Relaxed structures: Fm-3m Rb2TeCl6(100) on Pa-3 MgTe2(100)

1 cell of Rb2TeCl6(100) on 1 of MgTe2(100), with [011] along [010]; the film is strained by −1.8% and −1.8% in the plane and +1.9% along its normal. The learned potential PET-MAD placed the film on the substrate, for up to three pairs of terminations. DFT then relaxed up to 6 Å on each side of the interface, with the rest of the substrate held and the rest of the film rigid, and the same atoms of each slab alone.

The interface (24 Cl, 14 Mg, 8 Rb and 32 Te atoms), relaxed in r2SCAN+rVV10:
78
Lattice="7.0431 0 0 0 7.0431 0 0 0 60.48" pbc="T T F"
Te 6.22 2.591 7.499
Te 4.353 6.107 7.502
Mg 3.66 3.488 8.574
Mg 6.907 7.017 8.578
Te 2.725 0.717 9.029
Te 0.804 4.244 9.028
Te 6.217 0.832 11.167
Te 4.345 4.352 11.163
Mg 3.476 0.029 11.849
Mg 0.043 3.551 11.848
Te 2.724 2.724 12.688
Te 0.797 6.246 12.688
Te 6.246 2.724 14.614
Te 4.319 6.246 14.614
Mg 0 0 15.412
Mg 3.522 3.522 15.412
Te 2.724 0.797 16.209
Te 0.797 4.319 16.209
Te 6.246 0.797 18.136
Te 4.319 4.319 18.136
Mg 3.522 0 18.933
Mg 0 3.522 18.933
Te 2.724 2.724 19.731
Te 0.797 6.246 19.731
Te 6.246 2.724 21.657
Te 4.319 6.246 21.657
Mg 0 0 22.455
Mg 3.522 3.522 22.455
Te 2.724 0.797 23.252
Te 0.797 4.319 23.252
Te 6.246 0.797 25.179
Te 4.319 4.319 25.179
Mg 3.556 0.025 26
Mg 7.028 3.468 26.026
Te 0.841 6.186 26.651
Te 2.743 2.754 26.833
Te 6.241 2.786 28.849
Te 4.28 6.306 28.801
Mg 0.124 7.027 29.192
Mg 3.454 3.595 29.627
Te 2.607 0.887 30.311
Te 0.76 4.457 30.427
Cl 4.387 3.848 32.006
Rb 5.095 -0.001 32.633
Te 4.758 3.593 34.732
Cl 3.046 1.771 34.816
Cl 6.602 1.827 34.822
Cl 3.03 5.389 34.941
Cl 6.584 5.362 34.934
Cl 4.783 3.527 37.2
Rb 1.27 3.571 37.302
Cl 1.286 0.083 37.388
Rb 4.822 0.054 37.359
Te 1.287 0.068 39.922
Cl 6.456 1.778 39.922
Cl 2.994 1.94 39.92
Cl 6.628 5.229 39.925
Cl 3.165 5.411 39.919
Cl 1.289 0.068 42.471
Rb 4.811 0.068 42.506
Rb 1.291 3.589 42.508
Cl 4.808 3.589 42.543
Cl 3.106 1.707 45.095
Cl 6.686 1.889 45.088
Te 4.808 3.59 45.091
Cl 2.934 5.299 45.091
Cl 6.516 5.462 45.089
Rb 1.286 3.592 47.644
Cl 4.808 3.591 47.648
Rb 4.808 0.069 47.718
Cl 1.29 0.07 47.813
Cl 3.01 1.929 50.222
Cl 6.6 5.252 50.221
Cl 6.485 1.815 50.267
Cl 3.127 5.371 50.28
Te 1.286 0.071 50.356
Rb 1.283 3.589 52.395
Cl 1.284 0.072 52.961

The strained slab of Fm-3m Rb2TeCl6(100) alone (24 Cl, 8 Rb and 4 Te atoms), relaxed in r2SCAN+rVV10:
36
Lattice="7.0431 0 0 0 7.0431 0 0 0 34.56" pbc="T T F"
Cl 4.799 3.583 6.859
Rb 4.79 0.053 7.397
Cl 6.618 1.776 9.521
Te 4.828 3.577 9.46
Cl 6.605 5.388 9.533
Cl 3.045 1.767 9.562
Cl 3.034 5.375 9.563
Cl 4.845 3.574 11.994
Cl 1.297 0.059 12.144
Rb 4.832 0.057 12.129
Rb 1.31 3.576 12.054
Te 1.303 0.06 14.691
Cl 6.472 1.769 14.691
Cl 3.01 1.932 14.689
Cl 6.644 5.22 14.695
Cl 3.181 5.403 14.688
Cl 1.306 0.06 17.24
Rb 4.827 0.06 17.275
Rb 1.307 3.581 17.277
Cl 4.824 3.58 17.312
Cl 3.122 1.699 19.864
Cl 6.703 1.881 19.857
Te 4.824 3.582 19.86
Cl 2.95 5.291 19.86
Cl 6.532 5.454 19.858
Rb 1.302 3.583 22.413
Cl 4.824 3.583 22.417
Rb 4.824 0.06 22.488
Cl 1.307 0.061 22.582
Cl 6.501 1.807 25.036
Cl 3.026 1.921 24.991
Cl 6.616 5.243 24.99
Cl 3.143 5.363 25.049
Te 1.302 0.062 25.125
Rb 1.299 3.581 27.164
Cl 1.301 0.064 27.73
